Relaxed structures: Pm-3m CsPbF3(110) on P3221 SiO2(01-11)

2 cells of CsPbF3(110) on 2 of SiO2(01-11), with [001] along [2-1-10]; the film is strained by +1.5% and +0.7% in the plane and −0.9% along its normal. The learned potential PET-MAD placed the film on the substrate, for up to three pairs of terminations. DFT then relaxed up to 6 Å on each side of the interface, with the rest of the substrate held and the rest of the film rigid, and the same atoms of each slab alone.

The interface (12 Cs, 36 F, 72 O, 12 Pb and 36 Si atoms), relaxed in r2SCAN+rVV10:
168
Lattice="4.874 0 0 0 13.6808 0 0 0 51.84" pbc="T T F"
O 3.545 5.478 6.709
O 1.108 12.318 6.709
O 1.809 3.472 7.508
O 4.245 10.313 7.508
Si 2.731 4.816 7.824
Si 0.294 11.656 7.824
O 4.761 1.616 7.974
O 2.324 8.456 7.974
Si 1.31 2.265 8.394
Si 3.747 9.106 8.394
O 2.303 0.99 8.522
O 4.74 7.83 8.522
O 1.646 5.864 8.613
O 4.083 12.705 8.613
Si 3.807 0.562 8.679
Si 1.37 7.403 8.679
O 3.58 4.306 9.181
O 1.143 11.146 9.181
O 1.1 2.708 9.954
O 3.537 9.549 9.954
O 4.152 0.84 10.625
O 1.715 7.68 10.625
Si 3.594 4.703 10.713
Si 1.157 11.543 10.713
O 4.586 5.973 10.996
O 2.149 12.813 10.996
Si 0.173 2.236 11.147
Si 2.61 9.077 11.147
O 2.179 5.136 11.348
O 4.616 11.976 11.348
O 4.017 3.386 11.576
Si 1.16 6.329 11.567
O 1.58 10.226 11.576
Si 3.597 13.17 11.567
O 1.107 1.922 12.402
O 3.544 8.762 12.402
O 1.107 6.646 13.143
O 3.544 13.487 13.143
Si 1.132 2.183 13.998
Si 3.569 9.024 13.998
O 4.112 5.115 14.146
O 1.675 11.955 14.146
O 2.092 3.444 14.318
O 4.529 10.285 14.318
Si 0.173 6.402 14.433
Si 2.61 13.242 14.433
O 4.529 2.519 14.548
O 2.092 9.36 14.548
O 1.675 0.849 14.72
O 4.112 7.689 14.72
Si 3.569 3.78 14.869
Si 1.132 10.621 14.869
O 1.107 6.158 15.724
O 3.544 12.998 15.724
O 3.544 4.042 16.464
O 1.107 10.882 16.464
Si 1.132 6.419 17.319
Si 3.569 13.259 17.319
O 1.675 2.51 17.468
O 4.112 9.351 17.468
O 4.529 0.84 17.64
O 2.092 7.68 17.64
Si 2.61 3.797 17.755
Si 0.173 10.638 17.755
O 4.529 6.755 17.87
O 2.092 13.595 17.87
O 1.675 5.085 18.042
O 4.112 11.925 18.042
Si 1.132 1.176 18.19
Si 3.569 8.016 18.19
O 3.544 3.553 19.045
O 1.107 10.393 19.045
O 1.107 1.437 19.786
O 3.544 8.277 19.786
Si 3.574 3.803 20.65
Si 1.143 10.658 20.643
O 1.615 6.724 20.717
O 4.15 13.572 20.888
O 4.537 5.05 20.993
Si 2.557 7.997 21.025
O 2.117 11.9 20.996
Si 0.209 1.19 21.094
O 2.103 4.147 21.221
O 4.546 10.982 21.208
O 4.127 2.466 21.379
O 1.67 9.307 21.36
Si 1.136 5.412 21.538
Si 3.587 12.228 21.588
O 1.251 0.988 22.32
O 3.451 7.657 22.314
O 1.153 5.74 23.126
O 3.565 12.446 23.184
Si 1.269 1.224 23.91
Si 3.548 8.051 23.861
O 4.16 4.232 24.027
O 4.532 9.34 23.951
O 2.18 2.51 24.321
O 1.639 11.074 24.275
O 4.627 1.569 24.367
Si 0.259 5.491 24.475
O 2.123 8.471 24.517
Si 2.721 12.276 24.569
Si 3.708 2.856 24.671
O 4.152 6.806 24.67
Si 1.044 9.663 24.676
O 1.789 13.626 24.718
O 0.99 5.259 25.854
O 3.588 12.029 25.865
F 0.666 9.645 26.241
F 3.862 2.987 26.265
Pb 4.484 13.593 27.333
Pb 0.227 6.839 27.497
F 2.372 0.108 28.034
Cs 1.737 3.215 28.019
F 2.402 7.001 28.087
Cs 2.732 10.1 28.106
F 4.791 12.018 28.89
F 0.066 5.305 29.138
F 4.563 1.65 29.498
F 0.116 8.537 29.507
Cs 2.188 0.17 30.942
Pb 4.541 3.522 30.983
Cs 2.362 6.953 31.001
Pb 4.869 10.375 30.999
F 2.006 3.375 31.164
F 2.415 10.233 31.215
F 4.727 1.91 32.629
F 4.727 5.33 32.629
F 4.727 8.75 32.629
F 4.727 12.17 32.629
F 2.29 0.2 34.312
Pb 4.727 0.2 34.312
Cs 2.29 3.62 34.312
F 2.29 7.04 34.312
Pb 4.727 7.04 34.312
Cs 2.29 10.46 34.312
F 4.727 1.91 35.995
F 4.727 5.33 35.995
F 4.727 8.75 35.995
F 4.727 12.17 35.995
Cs 2.29 0.2 37.678
F 2.29 3.62 37.678
Pb 4.727 3.62 37.678
Cs 2.29 7.04 37.678
F 2.29 10.46 37.678
Pb 4.727 10.46 37.678
F 4.727 1.91 39.361
F 4.727 5.33 39.361
F 4.727 8.75 39.361
F 4.727 12.17 39.361
F 2.324 0.304 40.874
F 2.324 7.144 40.874
Pb 4.74 0.231 41.038
Cs 2.293 3.612 40.985
Pb 4.74 7.072 41.038
Cs 2.293 10.453 40.985
F 4.72 4.945 42.449
F 4.72 11.785 42.449
F 4.713 1.995 42.713
F 4.713 8.835 42.713
F 2.291 3.988 44.032
F 2.291 10.828 44.032
Cs 2.289 0.347 44.118
Cs 2.289 7.188 44.118
Pb 4.72 3.87 44.381
Pb 4.72 10.71 44.381
F 4.725 6.008 45.078
F 4.725 12.848 45.078

The strained slab of Pm-3m CsPbF3(110) alone (12 Cs, 36 F and 12 Pb atoms), relaxed in r2SCAN+rVV10:
60
Lattice="4.874 0 0 0 13.6808 0 0 0 32" pbc="T T F"
F 4.728 2.648 6.981
F 4.728 9.491 6.989
Pb 4.729 0.505 7.628
Pb 4.728 7.347 7.631
Cs 2.293 3.863 7.891
Cs 2.294 10.708 7.892
F 2.31 0.61 7.979
F 2.299 7.452 7.981
F 4.715 5.454 9.275
F 4.713 12.296 9.279
F 4.739 1.523 9.572
F 4.732 8.36 9.576
Cs 2.308 0.216 11.008
Pb 4.748 3.671 10.953
Cs 2.307 7.056 11.008
Pb 4.748 10.511 10.953
F 2.333 3.751 11.119
F 2.337 10.591 11.12
F 4.74 1.929 12.612
F 4.74 5.349 12.612
F 4.74 8.77 12.612
F 4.74 12.19 12.612
F 2.303 0.219 14.295
Pb 4.74 0.219 14.295
Cs 2.303 3.639 14.295
F 2.303 7.059 14.295
Pb 4.74 7.059 14.295
Cs 2.303 10.48 14.295
F 4.74 1.929 15.978
F 4.74 5.349 15.978
F 4.74 8.77 15.978
F 4.74 12.19 15.978
Cs 2.303 0.219 17.661
F 2.303 3.639 17.661
Pb 4.74 3.639 17.661
Cs 2.303 7.059 17.661
F 2.303 10.48 17.661
Pb 4.74 10.48 17.661
F 4.74 1.929 19.344
F 4.74 5.349 19.344
F 4.74 8.77 19.344
F 4.74 12.19 19.344
F 2.338 0.323 20.858
F 2.338 7.164 20.858
Pb 4.753 0.251 21.021
Cs 2.306 3.632 20.968
Pb 4.753 7.091 21.021
Cs 2.306 10.472 20.968
F 4.734 4.964 22.432
F 4.734 11.805 22.432
F 4.726 2.014 22.696
F 4.726 8.855 22.696
F 2.305 4.008 24.016
F 2.305 10.848 24.016
Cs 2.303 0.367 24.102
Cs 2.303 7.207 24.102
Pb 4.733 3.889 24.364
Pb 4.733 10.73 24.364
F 4.739 6.027 25.061
F 4.739 12.868 25.061
